Relaxed structures from a DFT study of amorphous Ru37Ta37N26

They can include metastable forms and reference structures, such as a clean host or a free molecule. Learned potentials proposed many of the starting structures, and made any amorphous part.

A host's cell (N28Ru40Ta40), relaxed in r2SCAN with forces of up to 0.20 eV/Å left:
108
Lattice="11.5531 -0.0554 -0.2215 -0.0537 11.1535 -0.0248 -0.2195 -0.0249 11.301" pbc="T T T"
Ru 0.437 1.729 -0.001
Ru 2.189 11.064 -0.003
Ru 11.163 5.731 0.236
Ta 2.794 8.535 0.192
Ta 3.088 2.571 0.389
N 4.839 8.621 0.584
N 5.1 1.745 0.668
N 10.402 2.363 0.832
Ru 5.195 4.088 0.84
Ta 4.672 10.74 0.879
Ta 7.19 1.68 1.022
Ta 7.719 5.55 1.046
Ta 6.939 8.673 1.035
Ta 0.043 10.12 1.039
N 6.873 10.726 1.095
N 8.179 3.514 1.248
Ta 2.25 5.622 1.168
N 9.775 5.572 1.747
Ta 9.803 7.698 1.677
Ru 0.677 3.587 1.761
Ru 0.881 7.705 2.042
Ru 8.78 10.525 2.009
Ru 10.939 1.113 2.331
N 7.903 7.262 2.257
Ta 2.061 1.119 2.463
Ru 4.619 8 2.544
Ta 9.656 3.467 2.683
Ta 4.883 2.02 2.778
Ru 2.455 9.785 2.786
N 4.196 11.122 2.837
Ru 6.977 3.665 2.926
Ta 4.877 5.545 2.889
Ru 3.088 3.803 2.963
Ta 11.421 5.602 3.136
Ru 6.34 10.518 3.214
N 10.799 7.662 3.424
Ru 11.106 9.735 3.396
Ru 8.378 1.354 3.679
Ta 6.843 7.459 3.982
N 6.688 5.367 4.128
Ta 2.432 7.281 4.138
Ru 0.953 2.994 4.202
N 9.809 4.801 4.354
Ru 1.18 0.376 4.633
Ta 4.336 9.678 4.761
Ta 10.55 1.515 5.009
Ru 3.399 1.97 5.043
Ru 5.299 3.994 5.042
N 1.084 5.955 5.041
Ta 8.614 10.116 4.977
Ta 6.119 1.514 5.215
Ta 8.078 4.145 5.24
N 8.31 8.02 5.22
Ru 4.634 6.885 5.369
Ta 10.859 8.178 5.434
Ta 2.624 4.681 5.551
Ru 1.764 9.276 5.557
N 4.58 0.315 5.851
Ta 11.164 4.482 5.943
Ru 6.596 8.804 6.388
N 9.832 3.017 6.532
N 4.373 5.117 6.58
Ru 11.197 10.745 6.616
N 7.472 10.783 6.621
Ru 1.191 2.126 6.665
N 7.86 5.525 6.727
N 10.627 6.453 6.653
N 9.798 9.24 6.717
Ta 8.545 1.472 6.906
Ru 1.176 6.89 6.886
Ta 2.798 0.139 6.953
Ta 8.755 7.199 7.2
Ru 6.473 2.807 7.395
Ru 3.916 8.543 7.393
Ta 3.958 3.052 7.458
Ta 6.025 5.564 7.644
Ta 5.723 11.095 7.717
Ru 1.586 4.252 8.058
Ru 8.756 4.187 8.159
Ta 8.741 10.072 8.231
N 4.006 1.135 8.403
Ta 11.005 2.36 8.377
Ta 1.251 9.228 8.493
N 9.515 0.849 8.663
Ta 11.062 5.622 8.814
N 4.877 6.975 8.797
Ta 2.834 6.507 8.916
N 0.777 7.311 8.935
N 8.601 8.11 9.033
Ta 6.496 8.231 9.185
Ru 2.036 1.599 9.28
N 2.987 8.709 9.316
Ru 3.764 10.488 9.385
Ru 11.155 10.821 9.395
Ru 7.84 1.963 9.496
Ru 3.579 4.091 9.798
Ru 6.455 4.23 9.765
Ta 5.186 1.89 9.924
Ru 8.431 6.213 10.007
Ru 6.658 10.576 10.12
Ru 0.847 4.012 10.458
Ru -0.058 8.078 10.732
Ta 9.234 3.662 10.816
Ru 9.144 9.189 10.789
N 2.805 6.568 10.909
Ta 9.336 0.601 11.015
Ta 4.866 6.284 10.987
N 6.754 7.084 10.972

A host's cell (N28Ru40Ta40), relaxed in r2SCAN with forces of up to 0.19 eV/Å left:
108
Lattice="11.3825 -0.1614 0.2602 -0.1592 11.4603 0.1303 0.2565 0.1327 11.1427" pbc="T T T"
N 0.478 8.099 0.225
Ta 0.069 6.091 0.331
Ru 5.008 3.796 0.418
Ru 7.621 6.77 0.635
Ru 9.752 8.191 0.589
Ta 7.657 9.817 0.579
Ru 2.167 11.237 0.746
N 4.55 5.876 1.047
Ta 2.272 8.704 1.132
Ru 8.911 4.742 1.36
Ta 10.857 10.773 1.449
Ta 4.461 1.511 1.536
Ta 1.387 2.088 1.656
N 5.97 10.021 1.822
N 8.786 11.342 1.764
Ta 2.737 5.339 1.926
Ta 9.564 1.98 2.153
Ru 6.912 2.961 2.163
Ta 7.061 0.366 2.341
Ru 11.296 3.929 2.303
Ru -0.042 8.211 2.294
N 2.841 0.467 2.424
Ta 6.104 5.553 2.357
Ru 4.213 7.685 2.46
Ru 6.746 8.39 2.934
Ru 8.938 6.951 2.956
Ru 9.133 9.669 3.03
Ru 4.264 3.443 3.12
Ta 4.291 10.278 3.142
Ru 1.515 10.284 3.19
Ru 0.033 6.042 3.627
Ru 8.729 4.341 3.754
Ru 10.85 0.488 3.853
N 2.144 5.609 3.902
Ru 1.663 3.574 4.005
Ta 2.192 7.72 4.027
Ta 2.865 1.198 4.309
Ru 8.151 1.64 4.305
Ru 5.427 1.311 4.388
Ru 4.194 5.817 4.55
N 0.832 1.763 4.679
Ru 6.75 10.537 4.675
Ta 6.346 3.702 4.781
Ru 6.974 6.199 4.899
N 2.764 10.573 4.917
Ta 10.885 8.823 5.014
Ta 10.491 2.904 5.118
Ru 8.276 8.451 5.138
Ta 5.385 8.088 5.18
Ru 3.816 3.292 5.794
Ta 9.766 5.974 5.815
N 1.214 8.366 5.845
N 9.097 4.111 5.874
Ta 9.047 11.068 5.908
Ta 1.911 5.239 5.981
Ta 4.504 10.709 6.243
Ta 1.518 10.332 6.542
N 10.866 10.352 6.467
Ru 2.999 7.536 6.592
Ta 1.372 2.179 6.666
N 0.111 5.666 6.733
Ta 6.788 1.5 6.81
N 5.692 3.436 6.828
Ru 7.495 4.417 7.114
Ta 4.859 5.501 7.141
N 8.704 0.937 7.183
N 10.984 2.838 7.231
Ru 6.792 9.608 7.157
Ta 7.459 7.089 7.394
Ru 3.735 1.276 7.516
Ta 0.169 7.606 7.496
N 3.347 9.563 7.498
Ru 9.485 8.97 7.578
N 9.476 6.863 7.726
N 1.717 0.584 7.839
Ru 2.745 3.719 8.298
N 3.632 6.818 8.443
Ta 9.519 2.292 8.537
N 7.531 2.841 8.542
Ta 0.339 4.502 8.472
Ta 4.894 8.539 8.542
N 1.025 9.269 8.53
Ru 5.597 0.038 8.738
Ta 5.474 3.053 8.899
Ta 8.137 11.057 8.934
N 10.44 0.46 9.149
Ta 2.59 10.666 9.218
N 0.237 6.479 9.319
N 9.655 4.239 9.416
Ru 6.597 5.858 9.501
Ta 2.055 7.605 9.55
Ta 9.481 6.337 9.747
Ru 7.801 8.422 9.653
Ta 10.723 9.942 9.747
Ta 0.865 1.489 9.806
Ta 4.045 5.511 9.995
Ru 3.557 1.944 10.257
N 3.458 8.934 10.33
N 6.675 11.027 10.403
Ta 7.859 3.794 10.591
N 0.931 10.94 10.556
Ru 9.471 0.849 10.893
Ru 6.514 1.471 10.915
Ru 10.744 3.357 10.975
Ru 1.953 3.957 10.971
N 2.367 6.069 11.073
Ru 5.599 7.652 11.166
Ta 4.971 10.168 11.205

A host's cell (N28Ru40Ta40), relaxed in r2SCAN with forces of up to 0.18 eV/Å left:
108
Lattice="11.3928 -0.431 -0.1906 -0.4366 11.1697 0.1315 -0.1935 0.1338 11.4215" pbc="T T T"
Ru 6.87 1.882 -0.061
Ru 9.562 2.567 -0.026
N 9.249 4.62 0.11
Ru 1.58 7.81 0.116
Ta 2.675 2.237 0.259
N 9.874 10.413 0.328
Ta 10.658 8.373 0.589
Ru 4.2 8.766 0.581
N 7.389 9.379 0.929
N 1.242 9.788 0.89
Ta 11.211 0.989 0.956
Ru 0.46 3.824 1.591
Ru 6.158 4.512 1.57
Ru 5.681 10.709 1.583
Ru 4.978 1.978 1.689
N 10.053 6.738 1.7
Ru 8.117 7.519 1.742
Ru 3.009 10.963 1.703
Ru 3.482 4.13 1.859
Ru 5.66 6.892 2.026
Ta 8.206 1.565 2.096
Ta 9.162 4.768 2.088
Ru 3.028 6.848 2.184
Ta 8.905 10.045 2.228
Ta 0.577 6.252 2.334
N 10.849 9.254 2.649
Ru 2.036 1.914 2.836
N 10.176 0.709 2.852
Ta 1.526 9.043 2.884
N 7.572 -0.245 3.029
Ru 4.21 8.991 3.104
N 8.95 3.143 3.308
Ru 6.775 3.162 3.579
Ta 10.94 2.535 3.795
Ta 9.816 7.648 3.759
Ta 6.727 8.87 3.786
Ta 0.484 0.103 3.906
Ta 5.738 0.567 3.903
Ru 7.421 6.053 3.913
Ru 1.954 4.377 3.956
Ta 4.66 5.518 3.978
Ru 4.151 2.736 4.126
N 0.454 7.563 4.115
Ru 3.135 -0.028 4.407
N 8.807 9.401 4.426
Ru 11.02 5.314 4.534
Ta 8.916 0.285 4.846
Ta 2.168 6.778 5.027
Ta 8.602 4.152 5.201
N 11.119 0.895 5.342
Ta 4.263 8.836 5.475
N 10.692 3.652 5.584
N 4.235 6.727 5.616
Ta 1.952 1.948 5.709
Ru 0.998 9.178 5.722
Ru 5.821 4.01 5.754
N 6.387 8.571 5.849
Ru 6.119 10.603 6.245
Ru 7.341 2.006 6.28
Ta 6.506 6.462 6.328
Ru 4.68 1.506 6.398
Ru 3.313 3.936 6.434
Ru 9.257 6.503 6.357
Ta 8.401 8.844 6.437
N 10.575 8.501 6.568
Ta 10.033 2.246 6.909
Ta 0.826 5.05 7.039
N 1.666 6.904 7.037
Ta 2.815 10.575 7.157
Ta -0.416 11.017 7.154
Ru 8.768 0.143 7.414
N 1.707 0.766 7.47
Ta 3.694 6.645 7.626
N 3.854 8.735 7.569
Ru 7.808 4.551 7.741
N 1.739 3.4 7.926
Ru 5.993 8.683 8.239
Ta 5.573 3.433 8.304
Ta 3.126 1.832 8.548
Ru 10.245 4.767 8.497
Ta 6.197 0.499 8.579
Ta -0.424 8.384 8.687
N 10.142 2.635 8.877
Ta 8.204 6.875 8.929
Ru 8.011 2.231 9.028
Ru 3.13 4.456 9.106
Ru 5.6 5.948 9.14
Ru 8.71 9.366 9.095
N 10.824 10.007 9.053
Ru 1.59 6.709 9.228
N 3.067 10.929 9.285
N 1.429 8.728 9.541
Ta 10.407 0.659 9.588
Ta 3.489 8.873 9.585
N 6.691 10.061 9.634
Ta 0.664 3.654 9.768
N 9.73 7.623 10.251
Ta 1.312 10.682 10.496
N 0.915 1.524 10.563
N 7.049 6.589 10.566
Ru 4.413 0.834 10.728
Ta 7.279 4.516 10.703
Ta 10.621 5.75 10.787
Ru 4.715 3.623 10.89
Ta 6.284 8.43 10.899
Ta 8.124 -0.055 10.96
Ta 4.016 6.249 11.222
Ru 1.758 5.264 11.417

A host's cell (N28Ru40Ta40), relaxed in r2SCAN with forces of up to 0.21 eV/Å left:
108
Lattice="11.2537 -0.0185 0.0531 -0.0198 11.4927 -0.0211 0.05 -0.0218 11.5057" pbc="T T T"
Ta 4.551 1.555 0.101
Ru 5.938 3.737 0.095
Ru 10.375 1.612 0.247
Ta 2.14 6.795 0.188
N 0.239 6.01 0.371
Ru 8.767 10.78 0.494
Ru 7.629 1.581 0.587
Ta 0.604 3.976 0.675
Ta 9.426 6.071 0.805
Ru 4.156 5.523 1.045
Ru 2.144 2.009 1.206
Ru 10.5 8.705 1.178
Ta 7.717 8.383 1.291
Ru 2.086 9.066 1.29
Ta 4.726 8.132 1.535
Ru 4.163 10.729 1.532
N 5.808 0.662 1.642
Ru 9.194 3.596 1.606
Ta 0.725 0 1.91
Ru 4.305 3.154 2.166
Ru 6.757 5.009 2.317
Ru 0.511 6.676 2.316
N 8.08 6.632 2.421
Ru 6.84 10.671 2.392
Ru 9.154 0.924 2.601
Ta 6.676 2.398 2.838
Ru 2.171 4.502 2.824
Ru 11.196 2.457 2.914
Ru 9.287 9.96 3.003
Ru 2.992 7.066 3.166
Ta 0.665 8.953 3.538
Ru 4.878 0.673 3.571
Ta 2.368 1.914 3.764
Ta 9.473 6.988 3.838
Ta 6.44 7.177 3.805
Ru 4.863 9.378 3.78
Ru 2.532 10.621 3.792
Ru 10.959 4.827 3.911
Ta 4.57 4.929 3.962
Ru 8.859 3.352 4.128
Ru 11.242 -0.021 4.483
Ru 7.412 9.454 4.686
N 7.077 2.39 4.909
Ta 8.279 0.677 5.059
N 3.732 0.889 5.214
Ta 1.926 4.539 5.324
Ru 9.987 9.217 5.296
N 5.577 6.139 5.364
Ru 0.706 7.136 5.384
Ta 3.15 8.214 5.416
Ta 7.16 4.658 5.542
Ta 10.822 2.391 5.662
N 1.624 2.563 5.715
Ta 5.2 2.472 5.813
N 3.918 4.056 5.873
Ta 4.981 10.816 6.057
N 6.944 10.997 6.093
Ru 8.25 7.195 6.153
Ru 1.126 9.747 6.206
Ta 2.058 0.675 6.338
N 2.439 6.31 6.342
Ru 5.655 8.053 6.313
Ta 10.284 5.317 6.365
N 9.192 1.553 6.662
Ru 10.145 11.309 6.921
Ta 4.353 5.772 7.004
N 8.345 5.323 7.109
N 6.425 3.541 7.202
Ta 8.035 9.73 7.271
N 5.082 1.066 7.418
N 10.666 3.572 7.478
Ta 8.538 3.204 7.636
Ta 10.524 8.173 7.653
Ru 3.632 9.142 7.995
Ta 1.773 7.133 8.091
N 8.369 7.881 8.232
N 2.126 0.816 8.286
N 10.917 6.17 8.261
N 9.959 10.076 8.611
Ta 0.807 10.688 8.647
Ta 5.992 8.264 8.841
Ta 5.825 2.297 8.852
Ru 5.943 4.955 8.947
Ta 3.962 0 8.995
N 7.88 1.892 9.107
Ta 8.478 6.057 9.073
Ta 10.98 4.391 9.285
N 7.298 9.929 9.261
Ta 9.223 0.363 9.552
Ru 3.808 6.741 9.621
N 3.831 2.272 9.668
N 11.093 0.968 9.82
Ta 1.773 1.788 10.046
Ru 1.709 8.837 10.05
N 5.642 0.553 10.105
N 1.497 3.838 10.126
Ru 11.043 6.929 10.166
Ta 9.149 8.836 10.184
Ta 3.632 4.228 10.335
Ta 8.283 3.489 10.501
Ru 4.092 9.159 10.748
Ta 6.436 10.461 10.962
N 10.199 3.617 11.135
Ta 6.277 6.267 11.113
N 8.184 7.145 11.087
Ru 11.24 10.539 11.208
Ru 2.513 11.122 11.214
N 6.029 8.381 11.301
